Relaxed surfaces of NaTcO3 (P21/m)

Miller indices refer to the conventional cell with roughly a = 5.5 Å, b = 7.3 Å, c = 5.6 Å, beta = 105.4°. A slab's termination, or an adsorbate's site, needn't be the most stable one. Unless it was free, the lattice is the bulk crystal's, which may come from another functional.

A (100) slab (8 Na, 24 O and 8 Tc atoms), relaxed in r2SCAN:
40
Lattice="5.6399 0 0 0 7.3172 0 0 0 25.3166" pbc="T T F"
Na 5.116 5.488 7.761
Na 0.757 1.829 7.938
O 3.585 4.001 8.576
O 3.585 6.975 8.576
O 0.729 3.907 8.789
O 0.729 7.069 8.789
O 2.276 1.829 9.625
O 4.845 1.829 9.643
Tc 2.291 3.665 10.003
Tc 2.291 7.311 10.003
Tc 4.828 0.015 10.051
Tc 4.828 3.644 10.051
O 2.244 5.488 10.478
O 4.878 5.488 10.497
O 0.74 0.298 11.229
O 0.74 3.36 11.229
O 3.551 0.35 11.487
O 3.551 3.308 11.487
Na 0.724 5.488 12.498
Na 2.071 1.829 12.637
Na 3.57 5.488 12.683
Na 4.917 1.829 12.822
O 2.09 4.009 13.833
O 2.09 6.967 13.833
O 4.901 3.957 14.09
O 4.901 7.019 14.09
O 0.763 1.829 14.823
O 3.397 1.829 14.841
Tc 3.35 0.006 15.316
Tc 0.813 3.673 15.268
Tc 3.35 3.652 15.316
Tc 0.813 7.302 15.268
O 0.796 5.488 15.677
O 3.365 5.488 15.695
O 4.912 0.248 16.531
O 4.912 3.41 16.531
O 2.056 0.343 16.743
O 2.056 3.316 16.743
Na 4.884 5.488 17.382
Na 0.525 1.829 17.559

A (100) slab (8 Na, 24 O and 8 Tc atoms), relaxed in r2SCAN:
40
Lattice="5.6399 0 0 0 7.3172 0 0 0 25.5849" pbc="T T F"
Na 0.644 5.488 7.929
Na 3.561 5.488 7.93
O 2.102 4.002 8.694
O 2.102 6.974 8.694
O 4.924 3.978 8.943
O 4.924 6.998 8.943
O 0.804 1.829 9.79
O 3.399 1.829 9.78
Tc 0.822 0.029 10.161
Tc 3.382 0.032 10.158
Tc 0.822 3.629 10.161
Tc 3.382 3.626 10.158
O 0.804 5.488 10.636
O 3.402 5.488 10.64
O 4.918 0.312 11.366
O 4.918 3.346 11.366
O 2.111 0.355 11.62
O 2.111 3.304 11.62
Na 4.904 5.488 12.618
Na 0.636 1.829 12.822
Na 2.105 5.488 12.764
Na 3.476 1.829 12.969
O 0.63 4.013 13.966
O 0.63 6.963 13.966
O 3.464 3.971 14.22
O 3.464 7.004 14.22
O 1.937 1.829 14.949
O 4.979 1.829 14.946
Tc 1.919 3.688 15.425
Tc 4.999 3.691 15.428
Tc 1.919 7.288 15.425
Tc 4.999 7.285 15.428
O 1.937 5.488 15.796
O 4.981 5.488 15.806
O 3.457 0.319 16.643
O 3.457 3.339 16.643
O 0.639 0.343 16.891
O 0.639 3.315 16.891
Na 2.097 1.829 17.657
Na 4.82 1.829 17.655

A (11-1) slab (12 Na, 36 O and 12 Tc atoms), relaxed in r2SCAN:
60
Lattice="6.7136 0 0 -3.1934 8.5415 0 0 0 25.739" pbc="T T F"
O -0.409 7.285 6.733
O 4.532 3.107 6.938
Na 2.208 6.735 7.565
Tc -0.589 8.151 8.181
O -2.552 7.606 8.298
O 4.342 0.041 8.391
O 2.025 1.362 8.396
Tc 4.001 3.665 8.444
O 2.229 4.095 8.443
Na -0.323 1.198 8.613
O -1.896 5.094 9.124
O 4.449 2.376 9.649
Na 0.415 5.088 9.693
O -0.599 7.26 9.821
Tc 2.395 2.592 9.976
O 2.211 6.39 9.968
Tc 4.098 6.836 10.108
O 0.537 2.699 10.443
Na 4.522 0.169 10.655
O 0.184 0.014 10.753
O 2.991 3.968 11.181
O 2.471 1.275 11.38
Na -1.299 3.913 11.541
Tc 2.538 5.75 11.818
O -2.211 6.122 11.876
Tc 0.568 1.362 12.03
O 0.65 5.242 12.059
O 5.377 1.669 12.338
Na -0.314 7.457 12.516
O 2.169 7.465 12.577
O 1.012 2.797 13.178
Na 3.498 2.804 13.241
O 0.999 0.05 13.418
Tc 5.808 0.357 13.726
O 2.533 5.019 13.697
O -1.319 4.141 13.88
Tc 0.646 4.512 13.937
Na -2.232 6.349 14.215
O 3.905 0.444 14.376
O 0.194 6.292 14.575
O -0.523 1.708 15.001
Na 1.854 1.55 15.1
O 2.647 7.563 15.313
Tc -0.914 3.426 15.648
O 0.973 3.871 15.787
Tc 0.788 7.669 15.781
O 3.782 3.001 15.932
Na 2.768 5.174 16.063
O -1.265 7.885 16.105
O -1.635 5.168 16.63
Na -0.014 0.522 17.144
O 0.954 6.167 17.314
Tc -0.818 6.597 17.311
O 4.353 0.36 17.359
O 2.034 1.677 17.364
O -0.977 2.658 17.457
Tc 3.771 2.112 17.573
Na 0.977 3.526 18.192
O -1.351 7.156 18.816
O 3.589 2.984 19.018

A (12-1) slab (16 Na, 48 O and 16 Tc atoms), relaxed in r2SCAN:
80
Lattice="6.7136 0 0 0.3268 11.4546 0 0 0 25.6474" pbc="T T F"
O 4.599 0.723 6.641
O 1.708 6.567 6.749
O 5.615 4.501 7.514
Na 3.319 4.646 7.465
O 1.967 0.51 7.675
Tc 3.688 0.903 8.053
O 3.46 9.511 8.085
Tc 0.873 6.499 8.24
Na 5.749 9.448 8.182
O 5.862 7.015 8.256
O 3.6 2.559 8.697
O 1.263 4.783 8.78
Na 1.264 2.569 9.097
Tc 5.879 4.884 9.185
O 0.903 10.069 9.229
Tc 2.69 10.569 9.231
O 4.82 11.358 9.321
O 1.694 7.468 9.505
O 4.073 4.943 9.752
Na 3.968 7.517 9.753
O 5.955 3.181 10
O 2.08 0.67 10.294
Na 6.389 0.747 10.612
O 5.716 8.564 10.551
O 6.436 5.863 10.693
Tc 4.045 3.14 10.799
O 2.828 9.483 10.766
Tc 0.883 8.856 10.887
Na 2.218 5.712 11.12
O 2.145 3.324 11.16
O 4.434 1.4 11.576
Na 4.785 10.507 11.843
O 0.428 10.356 11.908
Tc 2.52 1.577 12.034
O 4.155 6.734 12.096
Tc 6.057 7.3 12.056
O 4.729 3.988 12.344
O 1.287 7.628 12.307
Na 0.315 4.037 12.411
O 0.658 1.453 12.65
O 2.853 11.278 12.997
Na 3.197 8.693 13.237
O 2.225 5.103 13.34
O 5.496 8.743 13.303
O 6.07 5.997 13.55
Tc 4.168 5.431 13.591
Tc 0.991 11.153 13.613
O 3.083 2.376 13.739
Na 5.44 2.223 13.803
O 5.79 11.33 14.071
Na 1.293 7.02 14.528
O 1.366 9.407 14.486
Tc 2.628 3.875 14.76
Tc 6.179 9.59 14.848
O 0.683 3.248 14.881
Na 3.508 0.529 15.035
O 3.789 6.867 14.952
O 4.509 4.167 15.095
O 1.104 0.607 15.353
O 4.269 9.55 15.646
Na 6.256 5.215 15.894
O 6.151 7.788 15.895
O 1.817 5.263 16.141
O 5.404 1.374 16.326
Tc 0.821 2.162 16.416
O 2.609 2.662 16.417
Tc 4.345 7.847 16.462
Na 2.246 10.161 16.55
O 2.248 7.947 16.866
O 6.625 10.172 16.949
O 4.364 5.718 17.39
Tc 2.638 6.231 17.408
Na 4.476 3.285 17.464
Tc 6.21 0.374 17.594
O 6.765 3.22 17.561
O 1.218 0.766 17.971
O 4.609 8.231 18.132
Na 6.905 8.084 18.181
O 1.801 6.163 18.898
O 5.299 0.554 19.006

A (011) slab (12 Na, 36 O and 12 Tc atoms), relaxed in r2SCAN:
60
Lattice="5.4419 0 0 -1.5023 9.1155 0 0 0 27.8538" pbc="T T F"
O 1.017 8.37 6.841
O 2.578 4.215 7.135
Na -0.932 5.739 7.546
O 3.168 7.495 8.097
Tc 1.523 8.023 8.417
Tc 2.373 3.818 8.798
Na -0.18 1.422 9.026
O 0.804 6.475 9.004
O 1.615 0.026 9.109
O 0.617 3.79 9.32
O 3.083 2.295 9.403
O 3.386 5.093 9.632
O 2.358 8.952 9.899
Na 4.215 7.201 10.216
Tc 1.548 5.291 10.612
Tc 2.309 0.818 10.798
O 0.616 1.728 11.167
Na 4.516 3.417 11.275
O 2.252 3.909 11.731
O 0.006 5.664 11.681
O 2.317 6.668 11.699
O 0.145 8.384 11.651
O 3.364 1.496 12.277
Na 3.401 8.832 12.325
Tc 1.617 2.342 12.756
Tc 0.796 7.055 12.956
Na 3.628 5.057 13.357
O 0.07 3.363 13.472
O 1.014 0.825 13.735
O -0.906 7.227 13.896
O 1.836 8.383 13.967
O 1.422 5.668 14.127
O 2.363 3.13 14.388
Na 4.247 1.436 14.504
Tc 0.134 8.555 14.907
Tc 0.815 4.152 15.104
Na 2.971 6.777 15.538
O 4.511 4.997 15.584
O 0.181 2.584 16.129
O 2.426 0.83 16.182
O 0.785 7.226 16.211
O -1.386 8.942 16.162
Na 3.359 3.076 16.587
O 1.816 4.765 16.694
Tc 0.123 5.676 17.063
Tc 0.885 1.204 17.25
Na 2.157 8.408 17.646
O 4.014 6.658 17.962
O 4.489 1.401 18.229
O 1.816 2.704 18.541
O -0.651 4.199 18.457
Na 2.613 5.072 18.835
O 0.818 6.468 18.752
O 1.628 0.019 18.859
Tc 0.06 2.677 19.065
Tc -0.593 7.586 19.444
O 3.204 8.113 19.765
Na 3.366 0.756 20.315
O -0.148 2.282 20.728
O -0.087 7.237 21.021
